Relaxed surfaces of BaKCoFe3As4 (Ccc2)

Miller indices refer to the conventional cell with roughly a = 5.6 Å, b = 13.3 Å, c = 11.2 Å. A slab's termination, or an adsorbate's site, needn't be the most stable one. Unless it was free, the lattice is the bulk crystal's, which may come from another functional.

A (010) slab (16 As, 4 Ba, 4 Co, 12 Fe and 4 K atoms), relaxed in r2SCAN:
40
Lattice="5.7092 0 0 0 11.1026 0 0 0 29.1018" pbc="T T F"
K 2.855 1.105 8.195
Ba 5.708 4.353 8.388
As 0.017 1.376 9.769
As 2.867 4.171 9.78
As 5.682 7.004 9.912
As 2.828 9.674 9.935
Co 1.418 0.023 11.206
Fe 4.298 0.008 11.208
Fe 4.272 2.749 11.175
Fe 1.426 2.775 11.178
Fe 1.443 5.555 11.22
Co 4.27 5.555 11.212
Fe 1.422 8.3 11.279
Fe 4.275 8.371 11.283
As 5.692 4.156 12.532
As 2.84 1.393 12.561
As 2.88 6.917 12.613
As 0.029 9.754 12.603
K 0.003 1.39 14.547
Ba 2.857 4.183 14.546
K 0.002 6.941 14.551
Ba 2.857 9.734 14.551
As 2.881 1.368 16.49
As 0.03 4.205 16.5
As 2.84 6.945 16.544
As 5.693 9.707 16.569
Fe 1.422 2.75 17.823
Fe 4.276 2.821 17.819
Fe 1.445 0.004 17.881
Co 4.272 0.003 17.89
Co 1.418 5.576 17.898
Fe 4.298 5.561 17.896
Fe 1.427 8.326 17.926
Fe 4.274 8.301 17.928
As 5.683 1.452 19.189
As 2.828 4.123 19.167
As 0.017 6.928 19.335
As 2.868 9.723 19.321
Ba 5.708 9.905 20.714
K 2.856 6.656 20.911

A (010) slab (16 As, 4 Ba, 4 Co, 12 Fe and 4 K atoms), relaxed in r2SCAN with the first 16 atoms held:
40
Lattice="5.7092 0 0 0 11.1026 0 0 0 27.1377" pbc="T T F"
Co 1.427 0.008 11.225
Fe 4.282 -0.001 11.225
Fe 4.282 2.749 11.225
Fe 1.427 2.792 11.225
Fe 1.427 5.551 11.225
Co 4.282 5.559 11.225
Fe 1.427 8.3 11.225
Fe 4.282 8.343 11.225
As 2.837 1.379 12.587
As 5.689 4.169 12.577
As 2.873 6.93 12.587
As 0.02 9.72 12.577
K 0 1.38 14.551
Ba 2.855 4.181 14.551
K 0 6.931 14.551
Ba 2.855 9.732 14.551
K 2.854 1.383 8.165
K 2.855 6.935 8.165
Ba 5.699 4.178 8.321
Ba 0.01 9.73 8.321
As 0.02 1.388 9.808
As 2.866 4.162 9.799
As 5.689 6.939 9.808
As 2.843 9.714 9.799
As 2.861 1.386 16.451
As 2.843 6.935 16.451
As 5.687 4.173 16.56
As 0.016 9.725 16.56
Co 4.277 0.013 17.816
Co 1.426 5.563 17.818
Fe 1.427 0.114 17.88
Fe 1.403 2.735 17.857
Fe 4.259 2.712 17.857
Fe 4.277 5.665 17.881
Fe 1.443 8.262 17.856
Fe 4.301 8.285 17.856
As 2.836 4.183 19.094
As 2.868 9.734 19.092
As 5.652 1.378 19.192
As 0.051 6.929 19.192
